Relaxed structures from a DFT study of CH3CH(CH3)O adsorbed on Si-terminated C49-TiSi2(021) (axes a < c < b)

They can include metastable forms and reference structures, such as a clean host or a free molecule. Learned potentials proposed many of the starting structures, and made any amorphous part.

A slab (C3H7OSi60Ti30), relaxed in rev-vdW-DF2 with the first 50 atoms held:
101
Lattice="11.7086 0 0 -1.6479 11.592 0 0 0 25" pbc="T T F"
Si 1.822 2.099 6
Si 10.859 4.418 6
Si 8.188 6.736 6
Si 5.517 9.055 6
Si 2.845 11.373 6
Si 8.806 2.053 6.371
Si 6.135 4.371 6.371
Si 3.464 6.689 6.371
Si 0.793 9.008 6.371
Si 9.83 11.326 6.371
Ti 7.108 0.096 7.026
Ti 4.437 2.414 7.026
Ti 1.766 4.732 7.026
Ti -0.906 7.051 7.026
Ti 8.132 9.369 7.026
Ti 11.299 2.226 7.299
Ti 8.627 4.544 7.299
Ti 5.956 6.863 7.299
Ti 3.285 9.181 7.299
Ti 0.614 11.499 7.299
Si 9.6 0.269 7.954
Si 6.929 2.587 7.954
Si 4.258 4.906 7.954
Si 1.586 7.224 7.954
Si -1.085 9.543 7.954
Si 4.876 0.222 8.325
Si 2.205 2.541 8.325
Si -0.466 4.859 8.325
Si 8.571 7.177 8.325
Si 5.9 9.496 8.325
Si 0.732 0.844 9.162
Si 9.77 3.162 9.162
Si 7.098 5.481 9.162
Si 4.427 7.799 9.162
Si 1.756 10.117 9.162
Si 7.717 0.797 9.533
Si 5.045 3.115 9.533
Si 2.374 5.434 9.533
Si -0.297 7.752 9.533
Si 8.74 10.07 9.533
Ti 3.347 1.158 10.188
Ti 0.676 3.477 10.188
Ti 9.713 5.795 10.188
Ti 7.042 8.114 10.188
Ti 4.371 10.432 10.188
Ti 10.209 0.97 10.46
Ti 7.538 3.289 10.46
Ti 4.866 5.607 10.46
Ti 2.195 7.926 10.46
Ti -0.476 10.244 10.46
Si 5.837 1.348 11.126
Si 3.168 3.651 11.137
Si 0.498 5.968 11.136
Si 9.551 8.287 11.122
Si 6.875 10.622 11.132
Si 1.14 1.319 11.513
Si 10.183 3.633 11.512
Si 7.51 5.947 11.505
Si 4.802 8.232 11.488
Si 2.16 10.592 11.508
Si 8.713 1.935 12.328
Si 6.038 4.254 12.322
Si 3.348 6.556 12.329
Si 0.69 8.896 12.323
Si 9.725 11.217 12.33
Si 3.917 1.816 12.815
Si 1.245 4.133 12.814
Si 10.285 6.452 12.812
Si 7.655 8.762 12.755
Si 4.929 11.126 12.778
Ti 11.239 2.159 13.343
Ti 8.575 4.484 13.319
Ti 5.915 6.789 13.332
Ti 3.212 9.127 13.335
Ti 0.558 11.44 13.325
Ti 6.452 2.047 13.608
Ti 3.785 4.355 13.614
Ti 1.105 6.678 13.613
Ti 10.154 8.993 13.604
Ti 7.463 11.295 13.688
Si 5.708 9.264 14.175
Si 4.788 0.121 14.376
Si 2.116 2.436 14.372
Si -0.56 4.756 14.371
Si 8.48 7.077 14.368
Si 8.876 2.168 14.636
Si 6.219 4.461 14.641
Si 3.53 6.771 14.646
Si 0.868 9.101 14.642
Si 9.933 11.409 14.641
O 6.542 10.257 15.329
H 7.905 9.361 16.601
C 6.954 9.914 16.706
H 5.775 8.087 16.79
H 9.577 0.241 16.966
C 5.898 9.031 17.342
H 4.927 9.551 17.378
H 7.88 0.187 17.526
C 7.171 11.209 17.459
H 6.199 8.782 18.369
H 7.523 10.984 18.477

A slab (C3H7OSi60Ti30), relaxed in rev-vdW-DF2 with the first 50 atoms held:
101
Lattice="11.7086 0 0 -1.6479 11.592 0 0 0 25" pbc="T T F"
Si 1.822 2.099 6
Si 10.859 4.418 6
Si 8.188 6.736 6
Si 5.517 9.055 6
Si 2.845 11.373 6
Si 8.806 2.053 6.371
Si 6.135 4.371 6.371
Si 3.464 6.689 6.371
Si 0.793 9.008 6.371
Si 9.83 11.326 6.371
Ti 7.108 0.096 7.026
Ti 4.437 2.414 7.026
Ti 1.766 4.732 7.026
Ti -0.906 7.051 7.026
Ti 8.132 9.369 7.026
Ti 11.299 2.226 7.299
Ti 8.627 4.544 7.299
Ti 5.956 6.863 7.299
Ti 3.285 9.181 7.299
Ti 0.614 11.499 7.299
Si 9.6 0.269 7.954
Si 6.929 2.587 7.954
Si 4.258 4.906 7.954
Si 1.586 7.224 7.954
Si -1.085 9.543 7.954
Si 4.876 0.222 8.325
Si 2.205 2.541 8.325
Si -0.466 4.859 8.325
Si 8.571 7.177 8.325
Si 5.9 9.496 8.325
Si 0.732 0.844 9.162
Si 9.77 3.162 9.162
Si 7.098 5.481 9.162
Si 4.427 7.799 9.162
Si 1.756 10.117 9.162
Si 7.717 0.797 9.533
Si 5.045 3.115 9.533
Si 2.374 5.434 9.533
Si -0.297 7.752 9.533
Si 8.74 10.07 9.533
Ti 3.347 1.158 10.188
Ti 0.676 3.477 10.188
Ti 9.713 5.795 10.188
Ti 7.042 8.114 10.188
Ti 4.371 10.432 10.188
Ti 10.209 0.97 10.46
Ti 7.538 3.289 10.46
Ti 4.866 5.607 10.46
Ti 2.195 7.926 10.46
Ti -0.476 10.244 10.46
Si 5.852 1.347 11.131
Si 3.166 3.664 11.123
Si 0.495 5.972 11.134
Si 9.538 8.286 11.134
Si 6.877 10.606 11.123
Si 1.137 1.319 11.507
Si 10.178 3.639 11.513
Si 7.513 5.952 11.513
Si 4.841 8.267 11.507
Si 2.132 10.552 11.491
Si 8.705 1.946 12.333
Si 6.043 4.256 12.332
Si 3.368 6.573 12.323
Si 0.679 8.877 12.332
Si 9.728 11.215 12.323
Si 3.905 1.85 12.767
Si 1.243 4.143 12.801
Si 10.284 6.453 12.814
Si 7.621 8.769 12.801
Si 4.976 11.082 12.765
Ti 11.244 2.168 13.323
Ti 8.57 4.478 13.344
Ti 5.906 6.801 13.322
Ti 3.245 9.103 13.336
Ti 0.541 11.449 13.337
Ti 3.778 4.365 13.601
Ti 1.114 6.674 13.613
Ti 10.145 8.997 13.613
Ti 7.484 11.31 13.602
Ti 6.437 2.022 13.683
Si 3.024 11.58 14.202
Si 2.101 2.45 14.353
Si -0.552 4.754 14.371
Si 8.479 7.077 14.371
Si 5.825 9.381 14.352
Si 8.905 2.135 14.648
Si 6.204 4.481 14.647
Si 3.547 6.775 14.642
Si 9.902 11.421 14.643
Si 0.861 9.087 14.652
O 5.56 1.002 15.299
C 5.636 1.077 16.769
H 6.451 1.8 16.941
H 4.078 2.584 16.86
H 5.308 10.951 16.892
H 3.504 0.913 17.119
H 3.577 10.569 17.12
C 4.329 1.616 17.315
C 4.365 11.311 17.327
H 4.414 1.751 18.404
H 4.486 11.384 18.418

A slab (C3H7OSi60Ti30), relaxed in rev-vdW-DF2 with the first 50 atoms held:
101
Lattice="11.7086 0 0 -1.6479 11.592 0 0 0 25" pbc="T T F"
Si 1.822 2.099 6
Si 10.859 4.418 6
Si 8.188 6.736 6
Si 5.517 9.055 6
Si 2.845 11.373 6
Si 8.806 2.053 6.371
Si 6.135 4.371 6.371
Si 3.464 6.689 6.371
Si 0.793 9.008 6.371
Si 9.83 11.326 6.371
Ti 7.108 0.096 7.026
Ti 4.437 2.414 7.026
Ti 1.766 4.732 7.026
Ti -0.906 7.051 7.026
Ti 8.132 9.369 7.026
Ti 11.299 2.226 7.299
Ti 8.627 4.544 7.299
Ti 5.956 6.863 7.299
Ti 3.285 9.181 7.299
Ti 0.614 11.499 7.299
Si 9.6 0.269 7.954
Si 6.929 2.587 7.954
Si 4.258 4.906 7.954
Si 1.586 7.224 7.954
Si -1.085 9.543 7.954
Si 4.876 0.222 8.325
Si 2.205 2.541 8.325
Si -0.466 4.859 8.325
Si 8.571 7.177 8.325
Si 5.9 9.496 8.325
Si 0.732 0.844 9.162
Si 9.77 3.162 9.162
Si 7.098 5.481 9.162
Si 4.427 7.799 9.162
Si 1.756 10.117 9.162
Si 7.717 0.797 9.533
Si 5.045 3.115 9.533
Si 2.374 5.434 9.533
Si -0.297 7.752 9.533
Si 8.74 10.07 9.533
Ti 3.347 1.158 10.188
Ti 0.676 3.477 10.188
Ti 9.713 5.795 10.188
Ti 7.042 8.114 10.188
Ti 4.371 10.432 10.188
Ti 10.209 0.97 10.46
Ti 7.538 3.289 10.46
Ti 4.866 5.607 10.46
Ti 2.195 7.926 10.46
Ti -0.476 10.244 10.46
Si 5.841 1.332 11.137
Si 3.184 3.65 11.126
Si 0.512 5.983 11.132
Si 9.531 8.304 11.122
Si 6.862 10.607 11.136
Si 1.146 1.311 11.508
Si 10.146 3.594 11.488
Si 7.502 5.955 11.505
Si 4.835 8.275 11.512
Si 2.169 10.588 11.513
Si 8.691 1.919 12.329
Si 6.033 4.258 12.322
Si 3.361 6.58 12.328
Si 0.699 8.888 12.331
Si 9.734 11.208 12.323
Si 3.918 1.815 12.815
Si 1.284 4.128 12.778
Si 10.269 6.494 12.755
Si 7.612 8.772 12.812
Si 4.94 11.088 12.814
Ti 11.256 2.146 13.335
Ti 8.56 4.493 13.331
Ti 5.904 6.802 13.319
Ti 3.227 9.112 13.343
Ti 0.562 11.436 13.325
Ti 6.451 2.042 13.614
Ti 3.79 4.358 13.608
Ti 10.146 9.001 13.604
Ti 7.48 11.307 13.613
Ti 1.095 6.66 13.687
Si 11.039 4.637 14.176
Si 4.785 0.119 14.373
Si 2.118 2.439 14.376
Si 8.484 7.074 14.368
Si 5.811 9.388 14.371
Si 8.878 2.13 14.646
Si 6.213 4.466 14.641
Si 3.569 6.774 14.636
Si 0.86 9.121 14.642
Si 9.912 11.413 14.642
O 0.196 5.604 15.327
H -0.843 6.853 16.607
C -0.193 5.965 16.707
H 9.823 4.6 16.778
H 1.611 7.138 16.979
C 10.749 4.817 17.332
H -0.341 3.907 17.365
H 1.739 5.441 17.524
C 1.071 6.313 17.465
H 10.467 5.084 18.361
H 0.81 6.63 18.485

A slab (C3H7OSi60Ti30), relaxed in rev-vdW-DF2 with the first 50 atoms held:
101
Lattice="11.7086 0 0 -1.6479 11.592 0 0 0 25" pbc="T T F"
Si 1.822 2.099 6
Si 10.859 4.418 6
Si 8.188 6.736 6
Si 5.517 9.055 6
Si 2.845 11.373 6
Si 8.806 2.053 6.371
Si 6.135 4.371 6.371
Si 3.464 6.689 6.371
Si 0.793 9.008 6.371
Si 9.83 11.326 6.371
Ti 7.108 0.096 7.026
Ti 4.437 2.414 7.026
Ti 1.766 4.732 7.026
Ti -0.906 7.051 7.026
Ti 8.132 9.369 7.026
Ti 11.299 2.226 7.299
Ti 8.627 4.544 7.299
Ti 5.956 6.863 7.299
Ti 3.285 9.181 7.299
Ti 0.614 11.499 7.299
Si 9.6 0.269 7.954
Si 6.929 2.587 7.954
Si 4.258 4.906 7.954
Si 1.586 7.224 7.954
Si -1.085 9.543 7.954
Si 4.876 0.222 8.325
Si 2.205 2.541 8.325
Si -0.466 4.859 8.325
Si 8.571 7.177 8.325
Si 5.9 9.496 8.325
Si 0.732 0.844 9.162
Si 9.77 3.162 9.162
Si 7.098 5.481 9.162
Si 4.427 7.799 9.162
Si 1.756 10.117 9.162
Si 7.717 0.797 9.533
Si 5.045 3.115 9.533
Si 2.374 5.434 9.533
Si -0.297 7.752 9.533
Si 8.74 10.07 9.533
Ti 3.347 1.158 10.188
Ti 0.676 3.477 10.188
Ti 9.713 5.795 10.188
Ti 7.042 8.114 10.188
Ti 4.371 10.432 10.188
Ti 10.209 0.97 10.46
Ti 7.538 3.289 10.46
Ti 4.866 5.607 10.46
Ti 2.195 7.926 10.46
Ti -0.476 10.244 10.46
Si 5.844 1.336 11.137
Si 3.174 3.657 11.136
Si 0.5 5.974 11.137
Si 9.538 8.292 11.137
Si 6.867 10.61 11.137
Si 1.145 1.32 11.522
Si 10.174 3.641 11.503
Si 7.513 5.951 11.51
Si 4.834 8.275 11.51
Si 2.173 10.585 11.503
Si 8.718 1.924 12.326
Si 6.045 4.254 12.324
Si 3.36 6.584 12.324
Si 0.678 8.902 12.326
Si 9.753 11.238 12.376
Si 3.938 1.832 12.814
Si 1.259 4.156 12.814
Si 10.287 6.471 12.807
Si 7.593 8.748 12.761
Si 4.959 11.095 12.807
Ti 11.231 2.221 13.334
Ti 8.585 4.483 13.331
Ti 5.894 6.791 13.321
Ti 3.23 9.13 13.331
Ti 0.619 11.433 13.333
Ti 6.478 2.039 13.615
Ti 3.799 4.377 13.609
Ti 1.107 6.7 13.615
Ti 10.087 9.023 13.627
Ti 7.514 11.256 13.627
Si 8.461 7.04 14.331
Si 5.779 9.367 14.331
Si 4.812 0.129 14.363
Si 2.15 2.477 14.388
Si -0.549 4.782 14.363
Si 8.92 2.113 14.636
Si 6.23 4.454 14.639
Si 3.533 6.795 14.639
Si 0.836 9.13 14.636
Si 0.123 0.141 14.742
O 9.027 10.399 15.145
H 7.958 9.175 16.38
C 8.675 9.996 16.546
H 10.361 8.641 16.718
H 7.1 11.48 16.716
C 9.906 9.482 17.26
C 7.997 11.146 17.258
H 10.326 0.411 17.383
H -1.049 10.276 17.387
H 9.614 9.125 18.259
H 7.683 10.809 18.258

A slab (C3H7OSi60Ti30), relaxed in rev-vdW-DF2 with the first 50 atoms held:
101
Lattice="11.7086 0 0 -1.6479 11.592 0 0 0 25" pbc="T T F"
Si 1.822 2.099 6
Si 10.859 4.418 6
Si 8.188 6.736 6
Si 5.517 9.055 6
Si 2.845 11.373 6
Si 8.806 2.053 6.371
Si 6.135 4.371 6.371
Si 3.464 6.689 6.371
Si 0.793 9.008 6.371
Si 9.83 11.326 6.371
Ti 7.108 0.096 7.026
Ti 4.437 2.414 7.026
Ti 1.766 4.732 7.026
Ti -0.906 7.051 7.026
Ti 8.132 9.369 7.026
Ti 11.299 2.226 7.299
Ti 8.627 4.544 7.299
Ti 5.956 6.863 7.299
Ti 3.285 9.181 7.299
Ti 0.614 11.499 7.299
Si 9.6 0.269 7.954
Si 6.929 2.587 7.954
Si 4.258 4.906 7.954
Si 1.586 7.224 7.954
Si -1.085 9.543 7.954
Si 4.876 0.222 8.325
Si 2.205 2.541 8.325
Si -0.466 4.859 8.325
Si 8.571 7.177 8.325
Si 5.9 9.496 8.325
Si 0.732 0.844 9.162
Si 9.77 3.162 9.162
Si 7.098 5.481 9.162
Si 4.427 7.799 9.162
Si 1.756 10.117 9.162
Si 7.717 0.797 9.533
Si 5.045 3.115 9.533
Si 2.374 5.434 9.533
Si -0.297 7.752 9.533
Si 8.74 10.07 9.533
Ti 3.347 1.158 10.188
Ti 0.676 3.477 10.188
Ti 9.713 5.795 10.188
Ti 7.042 8.114 10.188
Ti 4.371 10.432 10.188
Ti 10.209 0.97 10.46
Ti 7.538 3.289 10.46
Ti 4.866 5.607 10.46
Ti 2.195 7.926 10.46
Ti -0.476 10.244 10.46
Si 5.838 1.346 11.123
Si 3.167 3.654 11.134
Si 0.5 5.968 11.135
Si 9.548 8.287 11.123
Si 6.876 10.62 11.131
Si 1.141 1.321 11.513
Si 10.184 3.634 11.513
Si 7.512 5.949 11.507
Si 4.804 8.233 11.491
Si 2.16 10.593 11.507
Si 8.715 1.937 12.333
Si 6.04 4.255 12.323
Si 3.35 6.558 12.332
Si 0.691 8.897 12.322
Si 9.729 11.219 12.332
Si 3.915 1.824 12.801
Si 1.246 4.134 12.814
Si 10.291 6.451 12.802
Si 7.648 8.764 12.768
Si 4.928 11.123 12.764
Ti 11.241 2.16 13.343
Ti 8.577 4.482 13.323
Ti 5.917 6.784 13.337
Ti 3.213 9.131 13.335
Ti 0.56 11.441 13.322
Ti 6.45 2.046 13.603
Ti 3.785 4.356 13.613
Ti 1.108 6.679 13.613
Ti 10.156 8.992 13.601
Ti 7.462 11.295 13.683
Si 5.696 9.261 14.201
Si 4.774 0.132 14.352
Si 2.119 2.435 14.371
Si -0.559 4.759 14.371
Si 8.495 7.063 14.356
Si 8.875 2.163 14.648
Si 6.219 4.456 14.643
Si 0.866 9.103 14.642
Si 9.929 11.411 14.645
Si 3.533 6.768 14.651
O 6.568 10.289 15.3
C 6.614 10.386 16.77
H 8.459 9.249 16.861
H 4.622 11.24 16.892
H 7.11 11.357 16.941
H 6.984 8.282 17.133
H 4.681 9.467 17.114
C 7.461 9.257 17.322
C 5.204 10.414 17.325
H 7.576 9.38 18.409
H 5.243 10.546 18.416
